Relaxed structures: amorphous Sb23As7Ge7Te63

A learned potential made each cell by melting and quenching, and DFT then relaxed it at 0 K.

A cell of the glass, with its volume free (7 As, 7 Ge, 23 Sb and 63 Te atoms), relaxed in r2SCAN+rVV10:
100
Lattice="15.0007 0 0 0 15.0007 0 0 0 15.0007" pbc="T T T"
Sb 13.461 7.271 0.042
Sb 5.687 11.554 0.081
Te 12.73 4.122 0.592
Te 5.179 6.889 0.685
Te 13.6 10.169 0.69
Te 8.339 4.162 0.998
Te 2.081 4.509 1.281
Te 8.216 13.247 1.281
Sb 6.661 1.771 1.397
Te 10.29 7.17 1.773
Te 4.418 14.294 1.924
Sb 7.101 8.5 2.337
Te 2.371 8.624 2.297
Te 0.35 6.539 2.492
Sb 13.368 2.138 2.75
Te 5.033 10.53 2.665
Ge 1.119 2.564 2.807
Sb 11.041 9.842 2.814
Te 0.894 12.569 2.811
Te 4.917 5.193 2.949
Te 11.857 12.928 2.974
Ge 2.811 0.75 3.347
Te 9.972 1.587 3.307
Te 10.716 5.156 3.677
Ge 1.067 10.198 3.979
Sb 9.295 13.805 3.951
As 13.35 4.37 4.333
Te 8.714 10.359 4.324
Te 6.621 6.798 4.569
Te 13.654 9.186 4.686
Te 4.482 2.179 4.87
As 1.588 14.151 4.889
Sb 2.642 6.097 5.153
Te 6.456 0.234 5.297
Te 14.216 0.379 5.274
Te 1.157 3.526 5.256
Sb 13.484 12.46 5.263
Te 4.638 13.129 5.542
Ge 10.157 2.472 5.776
Te 4.28 8.832 5.874
As 11.43 6.216 6.201
Te 2.263 10.788 6.259
Te 7.97 3.75 6.391
As 12.186 3.851 6.474
Te 10.188 0.213 7.055
Te 4.274 5.097 7.263
Ge 9.285 5.773 7.381
Te 0.784 6.784 7.415
Sb 9.943 9.938 7.428
Te 7.719 7.839 7.5
Te 7.83 11.929 7.452
Sb 14.314 9.366 7.592
Te 2.501 1.314 7.694
Te 12.135 12.048 7.705
Te 4.385 12.783 8.336
Sb 3.398 7.572 8.434
Sb 13.496 0.491 8.471
Te 12.235 7.76 8.615
Te 6.213 1.096 8.834
Te 0.359 2.569 8.923
Te 0.275 13.226 9.014
Sb 8.962 1.484 9.322
As 2.613 14.377 9.502
Te 9.78 5.293 9.897
Te 5.418 9.603 10.17
Sb 7.828 12.071 10.237
Te 1.165 9.384 10.322
Te 6.026 5.109 10.422
Te 9.894 10.063 10.366
Sb 8.075 7.484 10.508
Te 9.621 14.23 10.927
Te 12.166 1.362 11.03
Ge 14.79 6.956 11.178
Sb 5.385 1.845 11.415
Te 3.569 6.044 11.41
Sb 3.072 11.34 11.404
Te 13.258 3.913 11.554
Te 1.95 1.762 11.927
Te 12.53 12.378 12.096
Sb 14.716 14.487 12.136
As 5.169 8.064 12.264
Te 12.553 8.091 12.27
Te 8.04 2.471 12.385
Te 5.195 14.209 12.64
Sb 14.364 10.348 12.923
Te 9.184 6.584 13.174
Sb 6.9 5.019 13.641
Te 0.915 6.815 13.646
Te 1.462 12.593 13.571
Te 3.607 9.701 13.708
Sb 14.989 3.208 13.767
Ge 10.413 3.571 14.137
Te 7.529 9.551 14.113
Sb 3.081 0.324 14.239
As 7.92 0.487 14.337
Te 10.572 12.839 14.428
Te 14.154 0.61 14.696
Te 4.544 2.8 14.742
Te 10.307 10.007 14.844
Te 10.454 0.916 14.974

A cell of the glass, with its volume free (7 As, 7 Ge, 23 Sb and 63 Te atoms), relaxed in r2SCAN+rVV10:
100
Lattice="15.1046 0 0 0 15.1046 0 0 0 15.1046" pbc="T T T"
Te 12.433 0.502 0.175
As 9.757 12.815 0.459
As 13.941 2.49 0.837
Te 0.79 5.39 0.915
Te 8.255 6.986 0.852
Sb 5.886 8.387 1.174
Te 5.567 1.286 1.384
As 2.615 7.274 1.407
As 4.732 6.031 1.721
Te 14.142 8.528 1.762
Te 2.948 10.821 1.755
Te 12.105 4.147 2.024
Sb 9.682 9.202 1.951
Te 11.652 11.758 1.965
Sb 1.814 0.081 2.128
Te 7.69 13.108 2.068
Te 15.027 12.834 2.16
Te 3.519 2.799 2.493
Sb 12.832 14.419 3.118
Te 14.82 1.765 3.271
Te 10.77 2.208 3.506
Sb 7.539 10.613 3.558
Te 7.688 4.182 3.696
Te 1.867 8.168 3.817
Te 10.547 7.092 3.851
Ge 12.996 7.837 4.048
Te 4.326 11.744 4.028
Sb 5.204 5.375 4.283
Te 8.432 0.282 4.658
Sb 1.661 5.555 4.842
Te 2.657 14.121 4.873
Sb 0.479 12.091 5.021
Te 13.951 5.624 5.145
Te 6.413 7.849 5.202
Te 12.998 10.166 5.206
Te 9.531 11.48 5.431
Te 5.226 1.173 5.75
Te 13.463 13.684 5.923
Sb 7.625 2.604 6.141
Te 1.026 1.102 6.311
Sb 4.047 8.849 6.412
Ge 8.138 13.465 6.446
Sb 3.201 2.895 6.623
Te 11.292 2.538 6.685
Te 5.781 12.529 7.02
Te 10.876 5.228 7.246
Te 3.137 6.247 7.237
Te 0.388 8.695 7.355
Sb 7.53 10.062 7.79
Sb 12.742 8.755 7.862
Te 1.896 12.052 7.981
As 9.494 13.982 8.449
Te 0.076 4.284 8.527
Te 6.461 4.971 8.511
Te 2.591 14.809 8.862
Ge 8.911 5.627 8.999
Te 5.087 9.14 9.134
Te 11.949 1.402 9.296
Te 9.447 8.141 9.287
Te 7.971 0.811 9.362
Te 3.719 2.548 9.381
Te 12.535 11.111 9.44
Sb 0.93 6.948 9.508
Te 14.934 0.422 9.604
Te 8.708 11.82 9.786
Sb 12.539 4.413 10.088
Ge 4.991 6.462 10.237
Sb 0.041 11.989 10.219
Te 13.36 7.221 10.683
Sb 6.004 13.188 10.822
Sb 1.075 2.993 10.916
Te 1.665 9.765 11.135
Ge 9.901 1.606 11.152
Te 9.686 4.466 11.259
Te 3.237 14.044 11.552
Te 11.46 13.712 11.813
Te 5.536 10.674 12.03
Te 2.141 5.494 12.228
Te 6.649 6.532 12.382
Sb 13.756 0.196 12.508
Te 13.627 3.442 12.501
Te 5.39 2.59 12.573
Te 9.685 9.652 12.69
Sb 12.574 9.701 12.809
Ge 14.911 6.402 13.34
Te 14.996 12.816 13.426
Te 7.07 14.086 13.365
Te 0.745 9.061 13.646
Ge 4.297 0.415 13.802
Te 4.59 7.819 13.765
As 12.489 12.232 13.855
Te 1.624 1.476 14.193
Sb 6.012 11.77 14.629
Te 9.093 1.975 14.725
Sb 2.932 3.933 14.705
Te 10.55 4.269 14.717
Sb 6.668 3.427 14.945
As 8.761 10.67 14.857
Te 12.036 8.008 15.101
Te 3.355 12.985 15.081

A cell of the glass, with its volume free (7 As, 7 Ge, 23 Sb and 63 Te atoms), relaxed in r2SCAN+rVV10:
100
Lattice="15.0941 0 0 0 15.0941 0 0 0 15.0941" pbc="T T T"
Te 13.055 5.582 0.11
As 13.788 14.046 0.052
Sb 9.229 0.072 0.205
Te 5.031 6.287 0.243
As 10.852 4.224 0.718
Sb 8.286 7.263 0.746
Te 0.694 10.141 0.77
As 9.677 11.161 0.824
Te 0.478 2.593 0.899
Te 6.719 13.664 1.202
Te 7.908 2.664 1.493
Sb 12.13 8.285 1.533
Sb 12.997 1.084 1.582
Ge 4.611 8.584 1.614
Te 2.538 13.798 1.601
Sb 2.718 5.291 1.713
Sb 14.977 12.679 2.056
Te 11.8 11.103 2.464
Sb 5.713 1.164 2.551
Sb 14.441 5.276 2.807
Te 6.778 9.504 2.77
Te 10.676 14.509 2.771
Te 10.026 6.71 2.851
Sb 1.861 1.139 2.952
Te 2.814 7.69 3.296
Te 6.892 5.342 3.495
Te 12.235 3.732 3.68
Te 4.491 3.896 3.686
Te 13.975 7.965 3.719
Te 14.629 15.074 4.075
As 4.614 12.312 4.462
Te 9.823 1.492 4.57
Te 2.302 11.074 4.616
Te 9.669 10.114 4.845
Sb 5.975 7.68 4.897
Te 8.256 12.608 4.967
Te 7.093 0.667 5.06
Te 4.004 14.743 5.33
Te 0.516 4.435 5.717
Sb 13.661 2.365 5.889
Te 13.82 11.601 6.127
Te 11.832 6.904 6.278
Sb 1.139 13.135 6.254
Te 8.304 8.233 6.479
Te 5.854 11.216 6.63
Te 8.715 3.824 6.735
Te 12.113 13.711 6.803
Te 0.677 8.292 6.957
Te 4.384 2.727 7.213
Ge 14.206 6.244 7.156
Te 4.442 5.509 7.267
Ge 9.201 13.75 7.258
Te 4.043 9.111 7.507
Te 0.675 0.934 7.66
Ge 10.724 5.112 7.811
Sb 4.673 13.407 8.508
Te 12.411 3.238 8.616
Sb 9.791 1.814 8.658
Sb 6.878 6.057 8.714
Te 2.025 11.956 8.781
Te 7.196 15.051 8.769
Te 9.271 11.531 8.891
Sb 2.333 2.637 9.153
Ge 11.568 12.783 9.242
Sb 1.879 7.268 9.312
Te 14.662 5.532 9.655
Te 5.632 8.505 9.841
As 13.481 11.332 9.941
Te 10.017 5.854 10.244
As 14.125 14.894 10.332
Te 6.61 3.788 10.44
Ge 1.394 14.01 10.363
Te 3.555 0.472 10.566
Te 11.964 9.4 10.831
Te 5.49 12.019 10.802
Ge 7.984 13.285 10.758
Te 10.997 14.826 10.802
As 9.196 3.432 10.881
Te 1.196 9.304 11.191
Te 14.798 1.654 12.021
Te 3.851 4.74 12.019
Sb 14.031 7.978 12.245
Sb 13.581 12.906 12.157
Te 6.846 7.894 12.621
Te 7.438 0.796 12.709
Te 1.119 4.774 12.745
Te 1.354 12.673 12.663
Sb 3.844 7.533 12.937
Te 9.274 5.251 13.927
Te 6.568 10.383 13.909
Te 10.2 12.758 13.91
Sb 5.295 14.454 13.962
Sb 6.608 3.244 14.112
Sb 0.951 0.141 14.233
Te 13.572 10.073 14.181
Te 11.478 2.051 14.318
Te 10.035 9.011 14.4
Te 1.196 6.958 14.496
Te 3.865 10.247 14.729
Te 4.136 1.837 14.85

A cell of the glass, with its volume free (7 As, 7 Ge, 23 Sb and 63 Te atoms), relaxed in r2SCAN+rVV10:
100
Lattice="15.1412 0 0 0 15.1412 0 0 0 15.1412" pbc="T T T"
Te 2.627 6.382 0.087
Sb 3.785 0.435 0.238
Te 5.528 3.169 0.207
Sb 13.166 6.136 0.295
Te 10.465 7.038 0.421
Te 6.268 14.019 0.532
Te 1.981 13.145 0.707
Te 10.761 14.513 0.786
Te 0.053 10.142 1.034
Ge 4.67 7.923 1.165
Sb 4.253 11.64 1.596
Sb 10.397 3.992 1.684
Ge 9.737 12.271 1.657
Sb 2.936 3.811 1.787
Te 14.311 7.779 2.288
Te 11.754 10.648 2.338
Te 14.2 0.8 2.371
Te 8.889 1.632 2.558
Te 7.88 9.338 2.587
Te 8.167 5.352 2.69
Ge 10.365 8.265 2.835
Te 2.626 9.563 2.894
Te 3.505 1.102 2.977
Te 0.18 4.148 3.029
As 14.341 13.403 3.071
Sb 6.311 14.769 3.239
Te 4.996 6.25 3.346
Te 8.84 13.134 4.005
As 7.438 3.225 4.077
Te 11.773 4.084 4.208
Te 4.726 12.617 4.224
Ge 0.694 1.791 4.304
Sb 11.594 1.219 4.443
Sb 1.63 6.056 4.838
Sb 5.09 8.567 4.938
Te 12.392 13.228 4.919
Te 1.088 13.605 4.906
Sb 7.972 10.584 5.163
Te 11.055 7.382 5.601
Te 14.556 9.505 5.593
Te 3.271 3.94 5.702
Sb 2.001 10.584 5.69
Te 10.687 10.071 5.902
As 8.997 3.591 6.001
Te 13.721 1.707 6.468
Te 9.572 1.096 6.588
Te 7.33 7.62 6.569
Te 5.991 15.061 6.764
Te 3.112 7.934 6.854
Sb 14.13 14.024 6.921
Te 14.94 5.516 6.986
Te 6.777 3.798 7.626
Te 3.311 0.107 7.693
Sb 1.437 3.316 7.798
Te 5.259 11.117 7.961
Sb 0.1 8.602 8.241
Te 8.653 12.706 8.21
Te 11.551 6.746 8.463
Te 1.258 11.338 8.6
Te 11.384 12.996 8.636
As 6.897 1.436 8.745
Ge 6.832 9.125 8.662
Te 12.661 9.11 9.311
As 3.411 10.099 9.546
Ge 4.523 1.537 9.557
Te 10.295 3.489 9.66
Te 3.631 4.024 9.659
Te 8.969 10.21 9.739
Sb 8.351 5.663 9.755
Te 15.031 14.852 10.228
Te 14.269 3.938 10.276
Te 5.581 7.618 10.397
Sb 11.478 0.025 10.66
Te 1.854 7.201 10.968
Te 5.944 13.31 11.314
Sb 3.519 11.934 11.533
Te 7.027 3.875 11.617
Te 9.49 7.65 11.637
Te 8.86 14.9 11.817
Te 4.425 0.505 11.99
As 11.153 4.234 12.021
Sb 14.705 1.775 12.158
Te 14.935 10.946 12.158
As 12.259 13.167 12.314
Sb 0.318 5.348 12.422
Te 2.622 3.121 12.493
Sb 7.051 8.785 12.592
Sb 1.004 13.461 12.695
Te 13.529 7.441 12.982
Te 12.024 2.009 13.15
Sb 1.377 8.835 13.418
Sb 4.68 5.117 13.47
Te 8.992 3.76 13.565
Te 4.025 10.128 13.639
Ge 10.145 13.475 13.56
Te 13.777 14.343 14.121
Te 8.828 11.371 14.467
Te 6.822 6.902 14.709
Te 12.719 10.596 14.816
Te 1.332 2.432 14.987

A cell of the glass, with its volume free (7 As, 7 Ge, 23 Sb and 63 Te atoms), relaxed in r2SCAN+rVV10:
100
Lattice="15.0434 0 0 0 15.0434 0 0 0 15.0434" pbc="T T T"
Te 5.385 3.499 0.111
Te 13.571 6.823 0.081
Te 11.743 14.147 0.143
Te 10.198 11.878 0.417
Sb 6.948 5.852 0.558
Te 9.551 8.321 0.77
Sb 14.198 12.916 0.938
Te 6.307 14.669 0.906
Sb 13.053 10.156 1.014
Te 1.032 3.866 1.22
Te 9.157 2.116 1.315
Te 6.396 10.758 1.326
Te 14.278 1.442 1.362
Ge 11.857 2.982 1.561
Te 0.834 9.728 1.823
Ge 4.253 9.267 2.03
Te 2.861 13.335 1.95
As 11.117 5.359 2.251
Te 2.638 5.936 2.425
As 8.882 4.393 2.69
Te 2.985 1.928 2.873
Te 5.576 7.03 2.996
Sb 5.523 12.872 3.035
Te 9.649 11.756 3.162
Te 12.014 9.245 3.599
Ge 0.493 1.639 3.715
Te 13.614 6.868 3.652
Te 13.629 12.816 3.682
Sb 10.717 14.437 3.679
Ge 1.565 11.59 3.832
Te 8.069 7.683 4.2
Sb 1.114 8.08 4.218
Te 11.968 2.214 4.32
Te 3.947 10.311 4.57
Te 8.215 0.37 4.652
Sb 2.862 4.32 4.84
Te 15.013 4.043 4.893
Te 0.639 14.325 5.009
Te 3.924 0.304 5.097
Te 6.148 4.224 5.065
Sb 9.514 3.223 5.269
Te 10.7 5.912 5.895
Te 14.882 10.176 6.008
Te 11.401 13.289 6.261
Te 2.997 6.675 6.594
As 6.95 7.803 6.551
Te 7.662 11.798 6.919
Sb 12.951 0.588 7.125
As 5.624 5.754 7.102
Sb 6.452 2.158 7.167
Te 3.631 2.122 7.472
Sb 9.012 14.444 7.536
Te 14.286 6.953 7.634
Te 2.041 10.771 7.582
Te 10.561 9.277 7.748
Sb 12.526 4.696 7.848
Sb 5.305 13.125 7.874
Sb 8.897 6.702 8.124
Te 0.152 2.859 8.346
Te 10.74 1.868 8.368
Sb 4.714 9.014 8.738
Te 7.542 4.012 9.014
Sb 1.463 5.396 9.094
Te 1.666 14.524 9.133
Ge 14.063 14.227 9.238
As 13.421 11.803 9.394
Te 6.586 15.032 9.492
Sb 8.939 10.754 9.635
Sb 12.553 8.275 9.743
Te 10.236 13.276 10.025
Te 3.657 3.542 10.097
Te 0.68 10.691 10.133
Te 4.95 11.509 10.161
Te 11.39 5.757 10.291
Te 6.964 7.979 10.252
Te 2.942 7.89 10.708
Ge 1.121 2.06 10.76
Te 13.617 0.541 11.459
Sb 2.163 13.055 11.509
Sb 4.859 6.025 11.571
Te 0.136 4.662 11.754
Te 10.789 9.694 11.881
Sb 12.439 12.03 11.869
Te 4.269 0.105 12.34
Te 8.423 0.936 12.533
Sb 6.413 2.985 12.476
Te 14.225 7.67 12.524
Te 8.484 4.964 12.921
As 0.189 14.252 13.093
Te 14.562 10.466 13.198
Te 2.517 5.021 13.317
Te 8.15 8.777 13.385
Ge 9.694 2.805 13.817
Te 12.216 3.138 13.761
Te 2.026 0.908 13.95
Te 5.446 7.87 14.028
Sb 5.612 12.864 13.965
Te 2.139 7.464 14.538
Te 3.021 11.863 14.641
As 10.981 6.199 14.956

A cell of the glass, with its volume free (7 As, 7 Ge, 23 Sb and 63 Te atoms), relaxed in r2SCAN+rVV10:
100
Lattice="15.0792 0 0 0 15.0792 0 0 0 15.0792" pbc="T T T"
Te 13.203 2.07 0.098
Te 9.229 0.926 0.217
Te 5.48 4.177 0.455
Sb 14.854 8.875 0.521
Te 2.24 2.433 0.626
Te 9.195 9.998 0.561
Te 8.953 12.848 0.556
Ge 6.291 12.965 0.572
Te 1.846 13.951 0.675
Sb 11.466 7.028 0.912
Sb 14.969 4.261 1.037
Sb 2.935 11.279 1.076
Sb 7.621 5.926 1.348
Te 1.795 6.92 1.364
Sb 7.076 1.799 1.845
Sb 11.027 3.007 1.753
Te 13.366 12.715 1.754
Te 5.339 8.648 2.247
Sb 14.325 0.651 2.62
As 5.022 12.218 2.585
Ge 3.552 14.22 2.658
Te 12.53 5.256 2.844
Te 13.169 8.983 2.836
Sb 10.284 10.204 3.157
As 11.2 12.912 3.184
Te 0.783 3.033 3.429
Te 8.222 3.995 3.363
Te 1.285 10.902 3.46
Te 9.336 7.368 3.805
Sb 2.961 8.121 3.753
Te 4.331 1.294 4.012
Te 11.934 1.406 4.013
Te 8.224 14.966 4.023
Ge 7.044 8.642 4.295
Te 7.881 11.076 4.638
Te 4.221 5.723 4.744
Te 2.409 13.045 4.839
As 5.83 14.614 5.226
Te 0.281 14.714 5.321
Te 12.603 12.409 5.352
Te 0.246 8.009 5.909
Te 8.688 1.759 6.085
Te 4.17 9.894 6.227
Sb 15.033 5.181 6.264
Te 11.243 9.983 6.302
Sb 5.788 7.458 6.433
Te 5.342 3.365 6.658
Sb 2.617 2.627 6.987
Te 12.363 5.422 7.241
Te 8.547 5.465 7.172
Sb 11.411 14.676 7.238
As 6.424 0.981 7.26
Te 14.213 1.805 7.28
Ge 9.669 7.918 7.714
Te 0.233 11.182 7.793
Te 8.934 13.433 7.788
Sb 13.456 9.009 7.876
Sb 2.161 9.04 8.108
Te 7.648 9.51 8.247
Te 1.557 4.802 8.549
Te 5.342 12.367 8.556
Ge 12.781 3.377 8.813
Te 1.746 13.991 8.994
As 12.908 13.356 9.074
Te 3.365 1.129 9.239
Te 10.591 1.985 9.169
Ge 14.526 0.137 9.294
Sb 9.85 11.319 9.402
Te 4.171 6.834 9.804
Te 8.078 5.245 9.904
Te 6.864 2.727 9.977
Te 14.878 7.506 10.183
Te 10.822 7.798 10.165
Te 3.747 10.856 10.324
Te 6.401 13.946 10.677
As 14.055 3.926 10.861
Sb 6.024 8.768 10.95
Te 11.252 13.486 11.067
Ge 2.07 7.298 11.408
Te 14.371 1.391 11.575
Sb 14.626 10.513 11.599
As 3.698 3.977 11.705
Te 8.143 11.378 11.681
Sb 10.989 1.678 11.975
Te 11.756 4.461 12.071
Te 9.006 8.58 12.091
Te 8.119 1.871 12.402
Sb 4.277 13.422 12.523
Te 1.957 9.536 12.836
Sb 6.013 4.962 12.863
Te 2.989 1.785 12.986
Te 1.825 5.253 12.975
Te 0.047 13.086 12.996
Te 5.261 7.558 13.587
Te 12.535 10.16 13.566
Te 5.399 11.208 13.922
Te 13.567 6.793 14.04
Sb 12.491 12.976 13.996
Te 5.437 0.087 14.507
Te 9.652 5.174 14.566
